Relaxed structures: I4/mcm Mo5Si3(110) on Fm-3m Ar(100)

4 cells of Mo5Si3(110) on 10 of Ar(100), with [1-1-1] along [011]; the film is strained by +2.2% and −1.7% in the plane and +0.0% along its normal. The learned potential PET-MAD placed the film on the substrate, for up to three pairs of terminations. DFT then relaxed up to 6 Å on each side of the interface, with the rest of the substrate held and the rest of the film rigid, and the same atoms of each slab alone.

The interface (70 Ar, 80 Mo and 48 Si atoms), relaxed in r2SCAN+rVV10:
198
Lattice="7.3206 0 0 0 18.3016 0 0 0 46.08" pbc="T T F"
Ar 3.604 3.652 6.908
Ar 7.265 3.652 6.908
Ar 3.604 7.312 6.908
Ar 7.265 7.312 6.908
Ar 3.604 10.973 6.908
Ar 7.265 10.973 6.908
Ar 3.604 14.633 6.908
Ar 7.265 14.633 6.908
Ar 3.604 18.293 6.908
Ar 7.265 18.293 6.908
Ar 1.801 1.823 9.648
Ar 5.461 1.823 9.648
Ar 1.801 5.484 9.648
Ar 5.461 5.484 9.648
Ar 1.801 9.144 9.648
Ar 5.461 9.144 9.648
Ar 1.801 12.804 9.648
Ar 5.461 12.804 9.648
Ar 1.801 16.465 9.648
Ar 5.461 16.465 9.648
Ar 0 0 12.376
Ar 3.66 0 12.376
Ar 0 3.66 12.376
Ar 3.66 3.66 12.376
Ar 0 7.321 12.376
Ar 3.66 7.321 12.376
Ar 0 10.981 12.376
Ar 3.66 10.981 12.376
Ar 0 14.641 12.376
Ar 3.66 14.641 12.376
Ar 1.83 1.83 14.964
Ar 5.49 1.83 14.964
Ar 1.83 5.49 14.964
Ar 5.49 5.49 14.964
Ar 1.83 9.151 14.964
Ar 5.49 9.151 14.964
Ar 1.83 12.811 14.964
Ar 5.49 12.811 14.964
Ar 1.83 16.471 14.964
Ar 5.49 16.471 14.964
Ar 0 0 17.552
Ar 3.66 0 17.552
Ar 0 3.66 17.552
Ar 3.66 3.66 17.552
Ar 0 7.321 17.552
Ar 3.66 7.321 17.552
Ar 0 10.981 17.552
Ar 3.66 10.981 17.552
Ar 0 14.641 17.552
Ar 3.66 14.641 17.552
Ar 5.495 16.44 20.105
Ar 1.797 1.832 20.222
Ar 1.824 5.573 20.202
Ar 1.836 12.908 20.198
Ar 1.834 16.518 20.209
Ar 5.501 5.276 20.383
Ar 6.049 9.093 20.511
Ar 2.457 9.197 20.487
Ar 5.442 12.882 21.027
Ar 5.526 1.61 21.163
Ar 3.074 3.656 22.963
Ar 0.706 11.07 22.977
Ar 0.718 7.404 23.134
Ar 7.238 15.54 23.124
Ar 3.802 17.268 23.173
Ar 4.438 6.996 23.427
Ar 0.758 0.792 23.738
Ar 6.726 4.113 23.722
Ar 3.032 13.824 23.73
Ar 4.488 10.538 23.768
Si 4.188 1.82 26.635
Si 3.274 4.112 26.641
Si 2.356 6.395 26.65
Si 1.445 8.688 26.635
Si 6.931 13.258 26.626
Si 5.106 17.836 26.64
Si 0.525 10.971 26.654
Si 6.011 15.549 26.651
Si 0.527 1.822 27.559
Mo 5.664 3.687 27.63
Mo 0.881 4.529 27.633
Si 6.017 6.397 27.55
Mo 3.835 8.265 27.632
Mo 6.369 9.103 27.632
Si 4.185 10.973 27.559
Mo 2.003 12.839 27.632
Mo 4.541 13.679 27.631
Si 2.355 15.55 27.552
Mo 0.175 17.415 27.634
Mo 2.711 18.256 27.632
Mo 5.626 1.015 28.641
Mo 2.749 2.627 28.638
Mo 3.798 5.591 28.643
Mo 0.916 7.206 28.639
Mo 1.967 10.164 28.643
Mo 6.405 11.781 28.639
Mo 0.137 14.738 28.636
Mo 4.575 16.356 28.643
Si 3.566 0.325 29.968
Mo 0.967 0.694 29.961
Mo 0.086 2.948 29.96
Si 4.807 3.319 29.967
Si 1.736 4.899 29.968
Mo 6.458 5.271 29.959
Mo 5.576 7.522 29.959
Si 2.976 7.895 29.968
Si 7.226 9.475 29.968
Mo 4.628 9.845 29.961
Mo 3.744 12.098 29.96
Si 1.145 12.471 29.967
Si 5.397 14.049 29.967
Mo 2.798 14.421 29.96
Mo 1.915 16.673 29.959
Si 6.637 17.044 29.968
Mo 5.573 1.006 31.316
Mo 2.799 2.638 31.315
Mo 3.744 5.58 31.316
Mo 0.969 7.213 31.316
Mo 1.913 10.156 31.316
Mo 6.459 11.789 31.315
Mo 0.083 14.731 31.314
Mo 4.629 16.364 31.316
Si 0.525 1.822 32.236
Si 6.016 6.397 32.236
Si 4.186 10.973 32.236
Si 2.355 15.548 32.236
Mo 5.654 3.66 32.356
Mo 0.891 4.558 32.358
Mo 3.823 8.236 32.356
Mo 6.382 9.133 32.358
Mo 1.993 12.811 32.356
Mo 4.551 13.708 32.358
Mo 0.163 17.386 32.356
Mo 2.721 18.284 32.358
Si 4.185 1.823 33.366
Si 3.27 4.111 33.359
Si 2.355 6.398 33.366
Si 1.44 8.686 33.359
Si 0.525 10.973 33.366
Si 6.93 13.262 33.359
Si 6.015 15.549 33.366
Si 5.1 17.837 33.359
Mo 6.569 1.369 34.371
Mo 1.804 2.273 34.371
Mo 4.739 5.944 34.371
Mo 7.295 6.848 34.371
Mo 2.909 10.52 34.371
Mo 5.465 11.424 34.371
Mo 1.079 15.095 34.371
Mo 3.635 15.999 34.371
Si 6.931 4.112 34.457
Si 5.101 8.688 34.457
Si 3.271 13.263 34.457
Si 1.441 17.838 34.457
Mo 3.697 0.344 35.409
Mo 4.677 3.3 35.405
Mo 1.867 4.919 35.409
Mo 2.847 7.876 35.405
Mo 0.036 9.494 35.409
Mo 1.017 12.451 35.405
Mo 5.527 14.07 35.409
Mo 6.507 17.026 35.405
Mo 0.994 0.667 36.745
Si 5.698 1.004 36.745
Si 2.678 2.641 36.743
Mo 0.058 2.978 36.742
Mo 6.484 5.243 36.745
Si 3.867 5.579 36.745
Si 0.848 7.216 36.743
Mo 5.548 7.553 36.742
Mo 4.654 9.818 36.745
Si 2.037 10.154 36.745
Si 6.338 11.792 36.743
Mo 3.718 12.128 36.742
Mo 2.824 14.393 36.745
Si 0.207 14.73 36.745
Si 4.508 16.367 36.743
Mo 1.888 16.704 36.742
Mo 3.641 0.351 38.084
Mo 4.739 3.287 38.083
Mo 1.811 4.926 38.084
Mo 2.909 7.862 38.083
Mo 7.301 9.502 38.084
Mo 1.079 12.438 38.083
Mo 5.471 14.077 38.084
Mo 6.57 17.013 38.083
Mo 1.665 2.264 38.947
Mo 7.156 6.84 38.947
Mo 5.326 11.415 38.947
Mo 3.495 15.991 38.947
Mo 6.711 1.371 38.952
Mo 4.881 5.946 38.952
Mo 3.051 10.522 38.952
Mo 1.221 15.097 38.952
Si 6.937 4.104 39.157
Si 5.107 8.68 39.157
Si 3.277 13.255 39.157
Si 1.446 17.83 39.157

The strained slab of I4/mcm Mo5Si3(110) alone (80 Mo and 48 Si atoms), relaxed in r2SCAN+rVV10:
128
Lattice="7.3206 0 0 0 18.3016 0 0 0 25.6" pbc="T T F"
Si 4.186 1.822 6.587
Si 3.271 4.109 6.574
Si 2.356 6.397 6.587
Si 1.441 8.684 6.574
Si 0.526 10.972 6.587
Si 6.931 13.26 6.574
Si 6.016 15.548 6.587
Si 5.101 17.835 6.574
Si 0.526 1.821 7.491
Si 6.016 6.396 7.491
Si 4.186 10.972 7.491
Si 2.356 15.547 7.491
Mo 5.664 3.688 7.571
Mo 0.879 4.53 7.571
Mo 3.834 8.263 7.571
Mo 6.369 9.105 7.571
Mo 2.003 12.839 7.571
Mo 4.539 13.681 7.571
Mo 0.173 17.414 7.571
Mo 2.709 18.256 7.571
Mo 5.627 1.012 8.579
Mo 2.745 2.63 8.579
Mo 3.797 5.588 8.579
Mo 0.915 7.205 8.579
Mo 1.966 10.163 8.579
Mo 6.405 11.781 8.579
Mo 0.136 14.739 8.579
Mo 4.575 16.356 8.579
Si 3.565 0.323 9.907
Mo 0.966 0.695 9.899
Mo 0.084 2.947 9.898
Si 4.806 3.319 9.907
Si 1.735 4.898 9.907
Mo 6.457 5.27 9.899
Mo 5.575 7.523 9.898
Si 2.976 7.894 9.907
Si 7.226 9.474 9.907
Mo 4.627 9.845 9.899
Mo 3.745 12.098 9.898
Si 1.146 12.47 9.907
Si 5.395 14.049 9.907
Mo 2.796 14.421 9.899
Mo 1.914 16.673 9.898
Si 6.636 17.045 9.907
Mo 5.573 1.004 11.255
Mo 2.798 2.638 11.255
Mo 3.743 5.58 11.255
Mo 0.968 7.213 11.255
Mo 1.913 10.155 11.255
Mo 6.458 11.788 11.255
Mo 0.083 14.731 11.255
Mo 4.628 16.364 11.255
Si 0.524 1.821 12.175
Si 6.015 6.396 12.175
Si 4.185 10.972 12.175
Si 2.354 15.547 12.175
Mo 5.653 3.66 12.295
Mo 0.89 4.557 12.296
Mo 3.822 8.235 12.295
Mo 6.381 9.132 12.296
Mo 1.992 12.81 12.295
Mo 4.551 13.708 12.296
Mo 0.162 17.386 12.295
Mo 2.72 18.283 12.296
Si 4.184 1.822 13.305
Si 3.269 4.11 13.297
Si 2.354 6.397 13.305
Si 1.439 8.685 13.297
Si 0.524 10.973 13.305
Si 6.93 13.261 13.297
Si 6.014 15.548 13.305
Si 5.099 17.836 13.297
Mo 6.568 1.368 14.309
Mo 1.804 2.272 14.31
Mo 4.738 5.944 14.309
Mo 7.294 6.848 14.31
Mo 2.908 10.519 14.309
Mo 5.464 11.423 14.31
Mo 1.078 15.095 14.309
Mo 3.634 15.999 14.31
Si 6.93 4.112 14.396
Si 5.1 8.687 14.396
Si 3.27 13.262 14.396
Si 1.44 17.838 14.396
Mo 3.696 0.343 15.348
Mo 4.676 3.3 15.344
Mo 1.866 4.918 15.348
Mo 2.846 7.875 15.344
Mo 0.036 9.494 15.348
Mo 1.016 12.45 15.344
Mo 5.526 14.069 15.348
Mo 6.506 17.026 15.344
Mo 0.993 0.667 16.684
Si 5.697 1.003 16.683
Si 2.677 2.64 16.682
Mo 0.057 2.977 16.681
Mo 6.483 5.242 16.684
Si 3.866 5.578 16.683
Si 0.847 7.216 16.682
Mo 5.547 7.552 16.681
Mo 4.653 9.817 16.684
Si 2.036 10.154 16.683
Si 6.337 11.791 16.682
Mo 3.717 12.128 16.681
Mo 2.823 14.393 16.684
Si 0.206 14.729 16.683
Si 4.507 16.366 16.682
Mo 1.887 16.703 16.681
Mo 3.64 0.35 18.023
Mo 4.738 3.286 18.022
Mo 1.81 4.926 18.023
Mo 2.908 7.862 18.022
Mo 7.3 9.501 18.023
Mo 1.078 12.437 18.022
Mo 5.47 14.077 18.023
Mo 6.569 17.012 18.022
Mo 6.71 1.37 18.891
Mo 1.664 2.264 18.886
Mo 4.88 5.946 18.891
Mo 7.155 6.839 18.886
Mo 3.05 10.521 18.891
Mo 5.325 11.415 18.886
Mo 1.22 15.097 18.891
Mo 3.494 15.99 18.886
Si 6.936 4.104 19.096
Si 5.106 8.679 19.096
Si 3.276 13.254 19.096
Si 1.446 17.83 19.096

The interface (70 Ar, 80 Mo and 48 Si atoms), relaxed in r2SCAN+rVV10:
198
Lattice="7.3206 0 0 0 18.3016 0 0 0 46.08" pbc="T T F"
Ar 3.604 3.652 7.047
Ar 7.265 3.652 7.047
Ar 3.604 7.312 7.047
Ar 7.265 7.312 7.047
Ar 3.604 10.973 7.047
Ar 7.265 10.973 7.047
Ar 3.604 14.633 7.047
Ar 7.265 14.633 7.047
Ar 3.604 18.293 7.047
Ar 7.265 18.293 7.047
Ar 1.801 1.823 9.786
Ar 5.461 1.823 9.786
Ar 1.801 5.484 9.786
Ar 5.461 5.484 9.786
Ar 1.801 9.144 9.786
Ar 5.461 9.144 9.786
Ar 1.801 12.804 9.786
Ar 5.461 12.804 9.786
Ar 1.801 16.465 9.786
Ar 5.461 16.465 9.786
Ar 0 0 12.514
Ar 3.66 0 12.514
Ar 0 3.66 12.514
Ar 3.66 3.66 12.514
Ar 0 7.321 12.514
Ar 3.66 7.321 12.514
Ar 0 10.981 12.514
Ar 3.66 10.981 12.514
Ar 0 14.641 12.514
Ar 3.66 14.641 12.514
Ar 1.83 1.83 15.102
Ar 5.49 1.83 15.102
Ar 1.83 5.49 15.102
Ar 5.49 5.49 15.102
Ar 1.83 9.151 15.102
Ar 5.49 9.151 15.102
Ar 1.83 12.811 15.102
Ar 5.49 12.811 15.102
Ar 1.83 16.471 15.102
Ar 5.49 16.471 15.102
Ar 0 0 17.691
Ar 3.66 0 17.691
Ar 0 3.66 17.691
Ar 3.66 3.66 17.691
Ar 0 7.321 17.691
Ar 3.66 7.321 17.691
Ar 0 10.981 17.691
Ar 3.66 10.981 17.691
Ar 0 14.641 17.691
Ar 3.66 14.641 17.691
Ar 5.39 1.659 20.317
Ar 5.464 9.037 20.26
Ar 1.866 9.269 20.289
Ar 5.428 12.902 20.274
Ar 2.136 5.438 20.436
Ar 5.817 5.412 20.415
Ar 1.94 16.45 20.427
Ar 1.802 12.847 20.745
Ar 1.63 1.79 20.89
Ar 5.615 16.389 21.34
Ar 4.086 3.599 22.927
Ar 0.483 7.439 22.855
Ar 6.701 10.927 22.854
Ar 4.299 7.145 23.25
Ar 4.168 13.418 23.718
Ar 0.743 14.683 23.727
Ar 2.449 17.825 23.732
Ar 6.365 0.831 23.772
Ar 0.455 4.025 23.791
Ar 2.749 10.229 23.833
Si 3.421 2.518 26.431
Si 1.589 7.084 26.432
Si 7.073 11.651 26.432
Si 5.248 16.235 26.433
Mo 5.464 0.653 26.624
Mo 1.363 4.363 26.611
Mo 1.806 9.806 26.613
Mo 5.029 13.516 26.624
Mo 7.288 14.375 26.626
Mo 3.206 18.096 26.625
Mo 3.63 5.233 26.652
Mo 6.863 8.935 26.652
Mo 6.677 6.236 27.542
Mo 3.821 7.932 27.544
Mo 1.198 1.658 27.558
Mo 5.644 3.372 27.554
Mo 4.852 10.796 27.554
Mo 1.976 12.513 27.558
Mo 3.021 15.383 27.56
Mo 0.154 17.086 27.561
Si 6.459 1.038 28.841
Si 0.381 3.994 28.842
Si 2.794 10.175 28.841
Si 4.035 13.13 28.842
Si 0.965 14.755 28.844
Si 2.209 17.714 28.843
Mo 3.865 1.379 28.871
Mo 2.975 3.644 28.871
Si 4.638 5.615 28.859
Mo 2.037 5.954 28.872
Mo 1.138 8.214 28.873
Si 5.859 8.553 28.861
Mo 0.199 10.524 28.872
Mo 6.629 12.789 28.872
Mo 5.691 15.1 28.871
Mo 4.804 17.368 28.872
Mo 1.153 1.691 30.172
Mo 5.684 3.329 30.173
Mo 6.649 6.266 30.178
Mo 3.845 7.901 30.177
Mo 4.81 10.837 30.173
Mo 2.02 12.476 30.172
Mo 2.981 15.415 30.171
Mo 0.193 17.053 30.171
Si 3.419 2.507 31.139
Si 1.587 7.083 31.141
Si 7.075 11.658 31.139
Si 5.247 16.233 31.139
Mo 5.629 0.67 31.231
Mo 1.206 4.342 31.237
Mo 3.794 5.246 31.233
Mo 6.7 8.919 31.235
Mo 1.968 9.824 31.236
Mo 4.865 13.495 31.232
Mo 0.137 14.397 31.232
Mo 3.036 18.07 31.233
Si 0.671 0.221 32.242
Si 7.076 2.508 32.25
Si 6.161 4.796 32.242
Si 5.246 7.083 32.25
Si 4.331 9.371 32.242
Si 3.416 11.659 32.25
Si 2.501 13.947 32.242
Si 1.586 16.234 32.25
Mo 2.139 2.054 33.252
Mo 4.693 2.957 33.254
Mo 0.308 6.63 33.252
Mo 2.862 7.532 33.254
Mo 5.799 11.205 33.252
Mo 1.032 12.107 33.254
Mo 3.969 15.781 33.252
Mo 6.523 16.683 33.254
Si 4.332 0.219 33.375
Si 2.502 4.794 33.375
Si 0.672 9.37 33.375
Si 6.162 13.945 33.375
Mo 6.592 1.023 34.278
Mo 0.24 3.99 34.276
Mo 4.762 5.598 34.278
Mo 5.731 8.565 34.276
Mo 2.932 10.174 34.278
Mo 3.9 13.141 34.276
Mo 1.102 14.749 34.278
Mo 2.07 17.716 34.276
Mo 3.871 1.359 35.63
Si 1.258 1.721 35.645
Si 5.577 3.289 35.646
Mo 2.96 3.653 35.63
Mo 2.041 5.935 35.63
Si 6.749 6.296 35.645
Si 3.747 7.864 35.646
Mo 1.13 8.228 35.63
Mo 0.211 10.51 35.63
Si 4.919 10.872 35.645
Si 1.917 12.439 35.646
Mo 6.621 12.804 35.63
Mo 5.702 15.086 35.63
Si 3.088 15.447 35.645
Si 0.087 17.015 35.646
Mo 4.79 17.379 35.63
Mo 6.559 1.013 37.026
Mo 0.277 3.998 37.027
Mo 4.729 5.589 37.026
Mo 5.768 8.574 37.027
Mo 2.898 10.164 37.026
Mo 3.938 13.149 37.027
Mo 1.068 14.739 37.026
Mo 2.108 17.724 37.027
Si 4.335 0.216 38.014
Mo 2.151 2.063 38
Mo 4.691 2.943 38.003
Si 2.505 4.792 38.014
Mo 0.32 6.639 38
Mo 2.861 7.519 38.003
Si 0.674 9.367 38.014
Mo 5.811 11.214 38
Mo 1.03 12.094 38.003
Si 6.165 13.942 38.014
Mo 3.981 15.789 38
Mo 6.521 16.67 38.003
Si 0.67 0.219 39.016
Si 7.082 2.508 39.041
Si 6.16 4.795 39.016
Si 5.252 7.084 39.041
Si 4.33 9.37 39.016
Si 3.421 11.659 39.041
Si 2.5 13.946 39.016
Si 1.591 16.234 39.041

The strained slab of I4/mcm Mo5Si3(110) alone (80 Mo and 48 Si atoms), relaxed in r2SCAN+rVV10:
128
Lattice="7.3206 0 0 0 18.3016 0 0 0 25.6" pbc="T T F"
Si 3.419 2.506 6.467
Si 1.588 7.082 6.467
Si 7.079 11.657 6.468
Si 5.249 16.233 6.467
Mo 5.464 0.651 6.688
Mo 1.369 4.361 6.687
Mo 3.633 5.227 6.688
Mo 6.859 8.936 6.687
Mo 1.804 9.802 6.688
Mo 5.029 13.512 6.687
Mo 7.294 14.377 6.688
Mo 3.199 18.087 6.687
Mo 1.203 1.652 7.6
Mo 5.634 3.362 7.6
Mo 6.694 6.227 7.6
Mo 3.804 7.937 7.6
Mo 4.863 10.803 7.6
Mo 1.974 12.513 7.6
Mo 3.033 15.378 7.6
Mo 0.144 17.088 7.6
Si 6.466 1.039 8.901
Mo 3.863 1.374 8.919
Mo 2.972 3.64 8.919
Si 0.37 3.976 8.902
Si 4.636 5.614 8.901
Mo 2.033 5.95 8.919
Mo 1.142 8.216 8.919
Si 5.861 8.552 8.902
Si 2.805 10.19 8.902
Mo 0.203 10.525 8.919
Mo 6.632 12.791 8.919
Si 4.031 13.127 8.902
Si 0.975 14.765 8.901
Mo 5.694 15.1 8.919
Mo 4.802 17.366 8.919
Si 2.2 17.703 8.902
Mo 1.156 1.688 10.232
Mo 5.679 3.326 10.231
Mo 6.646 6.264 10.231
Mo 3.848 7.901 10.231
Mo 4.816 10.839 10.232
Mo 2.018 12.477 10.231
Mo 2.986 15.415 10.232
Mo 0.188 17.052 10.231
Si 3.417 2.507 11.191
Si 1.587 7.082 11.191
Si 7.077 11.658 11.191
Si 5.247 16.233 11.191
Mo 5.626 0.671 11.285
Mo 1.208 4.342 11.287
Mo 3.796 5.246 11.285
Mo 6.698 8.917 11.286
Mo 1.966 9.822 11.285
Mo 4.868 13.493 11.287
Mo 0.136 14.397 11.284
Mo 3.038 18.068 11.287
Si 0.671 0.22 12.296
Si 7.076 2.507 12.304
Si 6.162 4.795 12.296
Si 5.246 7.083 12.304
Si 4.331 9.371 12.296
Si 3.416 11.658 12.304
Si 2.501 13.946 12.296
Si 1.586 16.233 12.304
Mo 2.139 2.054 13.306
Mo 4.693 2.956 13.308
Mo 0.309 6.629 13.306
Mo 2.863 7.531 13.308
Mo 5.799 11.205 13.306
Mo 1.033 12.107 13.308
Mo 3.969 15.78 13.306
Mo 6.523 16.682 13.308
Si 4.332 0.218 13.429
Si 2.502 4.794 13.429
Si 0.672 9.369 13.429
Si 6.162 13.945 13.429
Mo 6.593 1.022 14.332
Mo 0.24 3.989 14.33
Mo 4.762 5.598 14.332
Mo 5.731 8.565 14.33
Mo 2.932 10.173 14.332
Mo 3.901 13.14 14.33
Mo 1.102 14.748 14.332
Mo 2.071 17.715 14.33
Mo 3.872 1.359 15.684
Si 1.259 1.72 15.699
Si 5.577 3.288 15.7
Mo 2.961 3.652 15.684
Mo 2.042 5.934 15.684
Si 6.749 6.296 15.699
Si 3.747 7.863 15.7
Mo 1.13 8.227 15.684
Mo 0.211 10.51 15.684
Si 4.919 10.871 15.699
Si 1.917 12.439 15.7
Mo 6.621 12.803 15.684
Mo 5.702 15.085 15.684
Si 3.089 15.446 15.699
Si 0.087 17.014 15.7
Mo 4.791 17.378 15.684
Mo 6.559 1.013 17.08
Mo 0.278 3.998 17.081
Mo 4.729 5.588 17.08
Mo 5.768 8.573 17.081
Mo 2.899 10.164 17.08
Mo 3.938 13.149 17.081
Mo 1.069 14.739 17.08
Mo 2.108 17.724 17.081
Si 4.335 0.216 18.068
Mo 2.151 2.063 18.054
Mo 4.691 2.943 18.057
Si 2.505 4.791 18.068
Mo 0.321 6.638 18.054
Mo 2.861 7.518 18.057
Si 0.675 9.366 18.068
Mo 5.811 11.213 18.054
Mo 1.031 12.094 18.057
Si 6.165 13.942 18.068
Mo 3.981 15.789 18.054
Mo 6.521 16.669 18.057
Si 0.67 0.219 19.07
Si 7.082 2.508 19.095
Si 6.161 4.794 19.07
Si 5.252 7.083 19.095
Si 4.331 9.37 19.07
Si 3.422 11.658 19.095
Si 2.501 13.945 19.07
Si 1.591 16.234 19.095

The interface (70 Ar, 80 Mo and 48 Si atoms), relaxed in r2SCAN+rVV10:
198
Lattice="7.3206 0 0 0 18.3016 0 0 0 46.08" pbc="T T F"
Ar 3.604 3.652 6.75
Ar 7.265 3.652 6.75
Ar 3.604 7.312 6.75
Ar 7.265 7.312 6.75
Ar 3.604 10.973 6.75
Ar 7.265 10.973 6.75
Ar 3.604 14.633 6.75
Ar 7.265 14.633 6.75
Ar 3.604 18.293 6.75
Ar 7.265 18.293 6.75
Ar 1.801 1.823 9.49
Ar 5.461 1.823 9.49
Ar 1.801 5.484 9.49
Ar 5.461 5.484 9.49
Ar 1.801 9.144 9.49
Ar 5.461 9.144 9.49
Ar 1.801 12.804 9.49
Ar 5.461 12.804 9.49
Ar 1.801 16.465 9.49
Ar 5.461 16.465 9.49
Ar 0 0 12.218
Ar 3.66 0 12.218
Ar 0 3.66 12.218
Ar 3.66 3.66 12.218
Ar 0 7.321 12.218
Ar 3.66 7.321 12.218
Ar 0 10.981 12.218
Ar 3.66 10.981 12.218
Ar 0 14.641 12.218
Ar 3.66 14.641 12.218
Ar 1.83 1.83 14.806
Ar 5.49 1.83 14.806
Ar 1.83 5.49 14.806
Ar 5.49 5.49 14.806
Ar 1.83 9.151 14.806
Ar 5.49 9.151 14.806
Ar 1.83 12.811 14.806
Ar 5.49 12.811 14.806
Ar 1.83 16.471 14.806
Ar 5.49 16.471 14.806
Ar 0 0 17.394
Ar 3.66 0 17.394
Ar 0 3.66 17.394
Ar 3.66 3.66 17.394
Ar 0 7.321 17.394
Ar 3.66 7.321 17.394
Ar 0 10.981 17.394
Ar 3.66 10.981 17.394
Ar 0 14.641 17.394
Ar 3.66 14.641 17.394
Ar 5.589 16.561 19.916
Ar 1.724 8.968 19.959
Ar 5.445 9.202 20.018
Ar 1.804 1.779 20.146
Ar 1.671 12.746 20.054
Ar 5.288 12.845 20.136
Ar 2.007 16.452 20.129
Ar 5.658 5.46 20.159
Ar 2.041 5.38 20.548
Ar 5.537 1.698 21.138
Ar 7.205 14.766 22.435
Ar 3.166 10.666 22.564
Ar 4.952 7.708 23.17
Ar 3.369 14.015 23.236
Ar 6.651 11.341 23.254
Ar 4.647 17.229 23.298
Ar 1.035 18.142 23.314
Ar 2.968 3.062 23.369
Ar 6.705 4.27 23.418
Ar 1.208 7.576 23.364
Si 5.658 1.211 26.052
Si 3.822 5.772 26.058
Si 2.008 10.349 26.059
Si 0.163 14.933 26.053
Si 1.087 3.486 26.884
Si 6.572 8.064 26.876
Si 4.746 12.637 26.878
Si 2.918 17.214 26.878
Mo 0.7 0.778 27.044
Mo 3.294 1.627 27.048
Mo 6.194 5.351 27.047
Mo 1.464 6.2 27.049
Mo 4.365 9.925 27.048
Mo 6.957 10.774 27.044
Mo 2.53 14.507 27.045
Mo 5.125 15.354 27.048
Mo 6.093 2.762 27.946
Mo 3.398 4.215 27.947
Mo 4.264 7.334 27.945
Mo 1.565 8.793 27.946
Mo 2.433 11.913 27.943
Mo 7.058 13.369 27.942
Mo 0.603 16.488 27.944
Mo 5.227 17.946 27.941
Mo 2.482 0.043 29.282
Si 7.177 0.43 29.325
Si 4.143 1.97 29.327
Mo 1.517 2.359 29.285
Mo 0.653 4.619 29.285
Si 5.347 5.006 29.327
Si 2.311 6.55 29.327
Mo 7.007 6.935 29.284
Mo 6.144 9.194 29.283
Si 3.518 9.579 29.326
Si 0.481 11.125 29.325
Mo 5.177 11.51 29.282
Mo 4.314 13.769 29.281
Si 1.687 14.156 29.326
Si 5.972 15.701 29.326
Mo 3.347 16.086 29.283
Mo 6.146 2.679 30.639
Mo 3.344 4.299 30.639
Mo 4.315 7.254 30.638
Mo 1.514 8.875 30.638
Mo 2.485 11.83 30.637
Mo 7.004 13.45 30.637
Mo 0.654 16.405 30.637
Mo 5.174 18.025 30.638
Si 1.084 3.489 31.574
Si 6.574 8.065 31.573
Si 4.744 12.64 31.572
Si 2.914 17.215 31.573
Mo 0.721 0.752 31.689
Mo 3.279 1.65 31.69
Mo 6.211 5.328 31.689
Mo 1.449 6.225 31.69
Mo 4.381 9.903 31.689
Mo 6.939 10.801 31.69
Mo 2.551 14.479 31.689
Mo 5.109 15.376 31.69
Si 5.658 1.203 32.691
Si 4.742 3.49 32.699
Si 3.828 5.778 32.691
Si 2.912 8.066 32.699
Si 1.998 10.354 32.691
Si 1.082 12.641 32.699
Si 0.167 14.929 32.691
Si 6.573 17.216 32.699
Mo 7.126 3.037 33.701
Mo 2.359 3.939 33.703
Mo 5.295 7.612 33.701
Mo 0.529 8.514 33.703
Mo 3.465 12.188 33.701
Mo 6.019 13.09 33.703
Mo 1.635 16.763 33.701
Mo 4.189 17.665 33.703
Si 1.998 1.202 33.824
Si 0.168 5.777 33.824
Si 5.659 10.352 33.824
Si 3.829 14.928 33.824
Mo 7.056 0.395 34.731
Mo 4.26 2.008 34.735
Mo 5.226 4.97 34.731
Mo 2.43 6.584 34.735
Mo 3.396 9.546 34.731
Mo 0.6 11.159 34.735
Mo 1.566 14.121 34.731
Mo 6.09 15.735 34.735
Mo 2.444 0.064 36.088
Mo 1.551 2.337 36.092
Si 6.243 2.721 36.076
Si 3.247 4.258 36.075
Mo 0.614 4.639 36.088
Mo 7.042 6.912 36.092
Si 4.412 7.296 36.076
Si 1.417 8.833 36.075
Mo 6.104 9.214 36.088
Mo 5.212 11.488 36.092
Si 2.582 11.872 36.076
Si 6.908 13.409 36.075
Mo 4.274 13.79 36.088
Mo 3.382 16.063 36.092
Si 0.752 16.447 36.076
Si 5.078 17.984 36.075
Mo 7.053 0.489 37.461
Mo 4.27 1.91 37.462
Mo 5.223 5.064 37.461
Mo 2.44 6.485 37.462
Mo 3.393 9.64 37.461
Mo 0.609 11.061 37.462
Mo 1.563 14.215 37.461
Mo 6.1 15.636 37.462
Mo 7.112 3.042 38.385
Mo 2.376 3.93 38.383
Mo 5.282 7.617 38.385
Mo 0.546 8.506 38.383
Mo 3.451 12.193 38.385
Mo 6.037 13.081 38.383
Mo 1.621 16.768 38.385
Mo 4.206 17.656 38.383
Si 2.004 1.194 38.451
Si 0.174 5.77 38.451
Si 5.664 10.345 38.451
Si 3.834 14.92 38.451
Si 4.744 3.487 39.336
Si 2.914 8.063 39.336
Si 1.084 12.638 39.336
Si 6.574 17.214 39.336
